Relaxed structures from a DFT study of SiH3 adsorbed on Ir(111) precovered with 3.1 acac per nm²

They can include metastable forms and reference structures, such as a clean host or a free molecule. Learned potentials proposed many of the starting structures, and made any amorphous part.

A slab (C25H38Ir150O10Si), relaxed in rev-vdW-DF2 with the first 100 atoms held:
224
Lattice="13.643 0 0 -6.8215 11.8152 0 0 0 30" pbc="T T F"
Ir 1.364 0.788 6
Ir 4.093 0.788 6
Ir 6.821 0.788 6
Ir 9.55 0.788 6
Ir 12.279 0.788 6
Ir 0 3.151 6
Ir 2.729 3.151 6
Ir 5.457 3.151 6
Ir 8.186 3.151 6
Ir 10.914 3.151 6
Ir -1.364 5.514 6
Ir 1.364 5.514 6
Ir 4.093 5.514 6
Ir 6.822 5.514 6
Ir 9.55 5.514 6
Ir -2.729 7.877 6
Ir 0 7.877 6
Ir 2.729 7.877 6
Ir 5.457 7.877 6
Ir 8.186 7.877 6
Ir -4.093 10.24 6
Ir -1.364 10.24 6
Ir 1.364 10.24 6
Ir 4.093 10.24 6
Ir 6.822 10.24 6
Ir 0 0 8.228
Ir 2.729 0 8.228
Ir 5.457 0 8.228
Ir 8.186 0 8.228
Ir 10.914 0 8.228
Ir -1.364 2.363 8.228
Ir 1.364 2.363 8.228
Ir 4.093 2.363 8.228
Ir 6.822 2.363 8.228
Ir 9.55 2.363 8.228
Ir -2.729 4.726 8.228
Ir 0 4.726 8.228
Ir 2.729 4.726 8.228
Ir 5.457 4.726 8.228
Ir 8.186 4.726 8.228
Ir -4.093 7.089 8.228
Ir -1.364 7.089 8.228
Ir 1.364 7.089 8.228
Ir 4.093 7.089 8.228
Ir 6.821 7.089 8.228
Ir -5.457 9.452 8.228
Ir -2.729 9.452 8.228
Ir 0 9.452 8.228
Ir 2.729 9.452 8.228
Ir 5.457 9.452 8.228
Ir 0 1.575 10.456
Ir 2.729 1.575 10.456
Ir 5.457 1.575 10.456
Ir 8.186 1.575 10.456
Ir 10.914 1.575 10.456
Ir -1.364 3.938 10.456
Ir 1.364 3.938 10.456
Ir 4.093 3.938 10.456
Ir 6.822 3.938 10.456
Ir 9.55 3.938 10.456
Ir -2.729 6.301 10.456
Ir 0 6.301 10.456
Ir 2.729 6.301 10.456
Ir 5.457 6.301 10.456
Ir 8.186 6.301 10.456
Ir -4.093 8.665 10.456
Ir -1.364 8.665 10.456
Ir 1.364 8.665 10.456
Ir 4.093 8.665 10.456
Ir 6.821 8.665 10.456
Ir -5.457 11.027 10.456
Ir -2.729 11.027 10.456
Ir 0 11.027 10.456
Ir 2.729 11.027 10.456
Ir 5.457 11.027 10.456
Ir 1.364 0.788 12.684
Ir 4.093 0.788 12.684
Ir 6.821 0.788 12.684
Ir 9.55 0.788 12.684
Ir 12.279 0.788 12.684
Ir 0 3.151 12.684
Ir 2.729 3.151 12.684
Ir 5.457 3.151 12.684
Ir 8.186 3.151 12.684
Ir 10.914 3.151 12.684
Ir -1.364 5.514 12.684
Ir 1.364 5.514 12.684
Ir 4.093 5.514 12.684
Ir 6.822 5.514 12.684
Ir 9.55 5.514 12.684
Ir -2.729 7.877 12.684
Ir 0 7.877 12.684
Ir 2.729 7.877 12.684
Ir 5.457 7.877 12.684
Ir 8.186 7.877 12.684
Ir -4.093 10.24 12.684
Ir -1.364 10.24 12.684
Ir 1.364 10.24 12.684
Ir 4.093 10.24 12.684
Ir 6.822 10.24 12.684
Ir 8.193 0.013 14.917
Ir 10.922 0.009 14.909
Ir -1.35 2.363 14.948
Ir 1.352 2.352 14.899
Ir 4.096 2.353 14.883
Ir 6.823 2.356 14.918
Ir 9.544 2.374 14.877
Ir -2.707 4.718 14.916
Ir 0.003 4.715 14.894
Ir 2.721 4.722 14.911
Ir 5.444 4.721 14.929
Ir 8.161 4.732 14.877
Ir -4.09 7.098 14.896
Ir -1.358 7.079 14.926
Ir 1.375 7.083 14.922
Ir 6.797 7.119 14.925
Ir -5.451 9.446 14.931
Ir -2.721 9.444 14.914
Ir 0.013 9.44 14.943
Ir 2.725 9.454 14.899
Ir 5.447 9.459 14.949
Ir -4.094 11.808 14.873
Ir -1.336 11.81 14.929
Ir 6.82 11.81 14.907
Ir 4.096 7.096 14.96
Ir 2.724 1.531 17.027
Ir 4.049 3.897 17.049
Ir 8.164 6.312 17.026
Ir 10.959 1.559 17.13
Ir -1.367 3.94 17.115
Ir 1.367 3.902 17.108
Ir 6.823 3.965 17.125
Ir 9.521 4.044 17.06
Ir -2.731 6.301 17.093
Ir 2.727 6.281 17.099
Ir -1.356 8.649 17.091
Ir 1.34 8.589 17.106
Ir 6.818 8.666 17.141
Ir -5.411 11.018 17.122
Ir -0.022 11.039 17.146
Ir 2.716 11.021 17.076
Ir 5.406 11.036 17.096
Ir -2.733 11.064 17.055
Ir 0.041 1.501 17.242
Ir 5.43 1.616 17.222
Ir 8.121 1.558 17.182
Ir -0.012 6.233 17.183
Ir 5.47 6.298 17.155
Ir -4.066 8.674 17.18
Ir 4.03 8.691 17.219
H 7.902 1.431 18.783
H 11.143 1.442 18.756
Si 9.591 2.544 18.765
O 4.068 3.417 19.029
C 5.237 2.676 19.131
O -1.169 4.351 19.082
O 1.785 8.511 19.072
C 2.72 10.679 19.131
O 5.551 11.466 19.092
C -0.109 0.438 19.169
C 6.415 3.694 19.168
C 1.188 4.382 19.153
C -0.119 5.241 19.15
O 2.863 6.071 19.18
O -3.137 6.269 19.194
O -1.345 8.847 19.186
C 3.002 9.152 19.163
C -5.791 11.216 19.169
O 5.632 5.997 19.284
C -3.738 8.605 19.304
O 6.867 8.965 19.253
O 0.31 10.984 19.271
H 3.547 11.216 19.619
H 7.247 3.247 19.739
H 0.984 3.475 19.732
C -3.85 7.175 19.695
H -4.907 11.582 19.719
C 2.269 5.139 19.774
C -2.417 9.08 19.784
C 7.282 9.993 19.839
C 1.438 10.955 19.818
C 6.02 4.953 19.855
H -4.492 9.164 19.864
H 4.258 1.053 20.123
H -0.81 2.258 20.152
H 4.244 7.684 20.175
H 6.031 1.024 20.3
C 5.151 1.679 20.273
H 9.577 2.489 20.267
C -0.275 6.192 20.323
H -1.238 6.698 20.261
H 0.525 6.948 20.339
C 3.841 8.689 20.34
C -0.17 1.386 20.355
H 7.836 7.065 20.508
H 4.667 9.391 20.495
H 0.84 1.743 20.61
C 8.862 6.79 20.802
H 8.933 5.711 20.979
H -2.819 10.768 21.023
C -2.341 9.777 21.111
H 13.066 0.859 21.238
H 5.055 2.198 21.248
C 2.592 4.915 21.223
H 3.011 3.903 21.328
H -0.265 5.608 21.264
H 3.21 8.665 21.251
C 7.18 9.989 21.345
C 1.476 11.159 21.309
C 6.081 4.981 21.359
H -1.294 9.914 21.405
H 9.107 0.039 21.578
H 3.309 5.663 21.581
H 6.329 10.624 21.638
H 7.06 4.621 21.709
H 5.885 5.989 21.747
H 9.099 7.339 21.73
H 7 8.975 21.722
H 0.516 11.531 21.688
H 5.329 4.284 21.761
H 1.675 4.958 21.828
H 1.707 10.194 21.792
H -5.562 10.421 21.805
H -2.889 9.216 21.886

A slab (C25H35Ir150O10), relaxed in rev-vdW-DF2 with the first 100 atoms held:
220
Lattice="13.643 0 0 -6.8215 11.8152 0 0 0 30" pbc="T T F"
Ir 1.364 0.788 6
Ir 4.093 0.788 6
Ir 6.821 0.788 6
Ir 9.55 0.788 6
Ir 12.279 0.788 6
Ir 0 3.151 6
Ir 2.729 3.151 6
Ir 5.457 3.151 6
Ir 8.186 3.151 6
Ir 10.914 3.151 6
Ir -1.364 5.514 6
Ir 1.364 5.514 6
Ir 4.093 5.514 6
Ir 6.822 5.514 6
Ir 9.55 5.514 6
Ir -2.729 7.877 6
Ir 0 7.877 6
Ir 2.729 7.877 6
Ir 5.457 7.877 6
Ir 8.186 7.877 6
Ir -4.093 10.24 6
Ir -1.364 10.24 6
Ir 1.364 10.24 6
Ir 4.093 10.24 6
Ir 6.822 10.24 6
Ir 0 0 8.228
Ir 2.729 0 8.228
Ir 5.457 0 8.228
Ir 8.186 0 8.228
Ir 10.914 0 8.228
Ir -1.364 2.363 8.228
Ir 1.364 2.363 8.228
Ir 4.093 2.363 8.228
Ir 6.822 2.363 8.228
Ir 9.55 2.363 8.228
Ir -2.729 4.726 8.228
Ir 0 4.726 8.228
Ir 2.729 4.726 8.228
Ir 5.457 4.726 8.228
Ir 8.186 4.726 8.228
Ir -4.093 7.089 8.228
Ir -1.364 7.089 8.228
Ir 1.364 7.089 8.228
Ir 4.093 7.089 8.228
Ir 6.821 7.089 8.228
Ir -5.457 9.452 8.228
Ir -2.729 9.452 8.228
Ir 0 9.452 8.228
Ir 2.729 9.452 8.228
Ir 5.457 9.452 8.228
Ir 0 1.575 10.456
Ir 2.729 1.575 10.456
Ir 5.457 1.575 10.456
Ir 8.186 1.575 10.456
Ir 10.914 1.575 10.456
Ir -1.364 3.938 10.456
Ir 1.364 3.938 10.456
Ir 4.093 3.938 10.456
Ir 6.822 3.938 10.456
Ir 9.55 3.938 10.456
Ir -2.729 6.301 10.456
Ir 0 6.301 10.456
Ir 2.729 6.301 10.456
Ir 5.457 6.301 10.456
Ir 8.186 6.301 10.456
Ir -4.093 8.665 10.456
Ir -1.364 8.665 10.456
Ir 1.364 8.665 10.456
Ir 4.093 8.665 10.456
Ir 6.821 8.665 10.456
Ir -5.457 11.027 10.456
Ir -2.729 11.027 10.456
Ir 0 11.027 10.456
Ir 2.729 11.027 10.456
Ir 5.457 11.027 10.456
Ir 1.364 0.788 12.684
Ir 4.093 0.788 12.684
Ir 6.821 0.788 12.684
Ir 9.55 0.788 12.684
Ir 12.279 0.788 12.684
Ir 0 3.151 12.684
Ir 2.729 3.151 12.684
Ir 5.457 3.151 12.684
Ir 8.186 3.151 12.684
Ir 10.914 3.151 12.684
Ir -1.364 5.514 12.684
Ir 1.364 5.514 12.684
Ir 4.093 5.514 12.684
Ir 6.822 5.514 12.684
Ir 9.55 5.514 12.684
Ir -2.729 7.877 12.684
Ir 0 7.877 12.684
Ir 2.729 7.877 12.684
Ir 5.457 7.877 12.684
Ir 8.186 7.877 12.684
Ir -4.093 10.24 12.684
Ir -1.364 10.24 12.684
Ir 1.364 10.24 12.684
Ir 4.093 10.24 12.684
Ir 6.822 10.24 12.684
Ir 0.004 0.001 14.903
Ir 8.178 -0.001 14.892
Ir -1.343 2.37 14.935
Ir 1.356 2.36 14.899
Ir 4.092 2.357 14.886
Ir 6.807 2.361 14.889
Ir 9.552 2.363 14.869
Ir -2.712 4.728 14.925
Ir 0.006 4.721 14.895
Ir 2.721 4.729 14.917
Ir 5.445 4.725 14.932
Ir 8.176 4.742 14.881
Ir -4.093 7.103 14.904
Ir -1.361 7.081 14.934
Ir 1.373 7.087 14.928
Ir 6.798 7.123 14.933
Ir -2.724 9.446 14.917
Ir 0.008 9.441 14.949
Ir -5.453 9.452 14.936
Ir 2.724 9.454 14.903
Ir 5.448 9.46 14.949
Ir -4.094 11.809 14.878
Ir -1.347 11.812 14.929
Ir 4.111 11.811 14.886
Ir 4.099 7.101 14.971
Ir 2.721 1.54 17.035
Ir 8.19 1.608 17.042
Ir 10.865 1.599 17.044
Ir 9.521 3.935 17.044
Ir 8.169 6.303 17.031
Ir -1.406 3.913 17.139
Ir 1.365 3.907 17.114
Ir 4.06 3.899 17.055
Ir 6.859 3.943 17.127
Ir -2.747 6.29 17.099
Ir 2.728 6.29 17.105
Ir 1.336 8.601 17.108
Ir -1.361 8.658 17.098
Ir 6.805 8.678 17.149
Ir -5.428 11.037 17.133
Ir -2.734 11.075 17.061
Ir -0.01 11.075 17.138
Ir 2.713 11.075 17.077
Ir 5.393 11.063 17.072
Ir 0.017 1.528 17.215
Ir 5.469 1.619 17.218
Ir -0.021 6.228 17.177
Ir 5.48 6.287 17.164
Ir -4.075 8.678 17.181
Ir 4.02 8.714 17.222
O 4.112 3.426 19.03
O 5.451 11.625 19.031
C -0.179 0.525 19.148
C 5.269 2.663 19.13
O -1.184 4.372 19.088
C -0.129 5.258 19.145
O 1.762 8.56 19.072
C 2.734 10.724 19.127
C 6.472 3.65 19.164
C 1.18 4.397 19.156
O 2.86 6.083 19.182
O -3.176 6.271 19.19
O -1.358 8.889 19.187
C 2.983 9.193 19.166
C -5.863 11.278 19.167
O 5.675 5.954 19.298
C -3.752 8.619 19.305
O 6.824 9.027 19.266
O 0.339 11.105 19.267
H 3.573 11.25 19.602
H 7.324 3.181 19.686
H 0.972 3.494 19.738
C -3.867 7.19 19.701
H -4.995 11.671 19.725
C 2.263 5.151 19.775
C -2.436 9.115 19.781
C 7.246 10.056 19.847
C 1.472 11.08 19.803
C 6.081 4.91 19.859
H -4.513 9.178 19.858
H 4.244 1.067 20.115
H -0.886 2.332 20.124
H -1.245 6.724 20.249
H 4.204 7.71 20.187
H 6.016 0.988 20.291
C -0.248 1.462 20.339
C 5.155 1.665 20.268
C -0.282 6.219 20.311
H 0.517 6.975 20.318
C 3.807 8.718 20.351
H 7.826 7.096 20.529
H 4.637 9.412 20.521
H 0.758 1.809 20.62
C 8.854 6.823 20.821
H 8.922 5.746 21.013
H -2.928 10.777 21.024
C -2.368 9.83 21.098
H 12.965 0.929 21.207
H 5.071 2.184 21.243
C 2.599 4.918 21.218
H 8.948 0.573 21.346
H 3.004 3.899 21.316
H -0.267 5.642 21.256
H 3.16 8.697 21.251
C 1.553 11.449 21.259
C 6.138 4.926 21.364
H -1.325 10.048 21.355
C 7.145 10.061 21.352
H 3.331 5.653 21.571
H 6.285 10.688 21.638
H 7.103 4.534 21.717
H 9.098 7.385 21.738
H 6.979 9.048 21.738
H 0.56 11.587 21.702
H 5.362 4.249 21.752
H 1.689 4.972 21.834
H 5.965 5.936 21.758
H -5.605 10.511 21.809
H 2.116 10.682 21.814
H -2.842 9.232 21.894
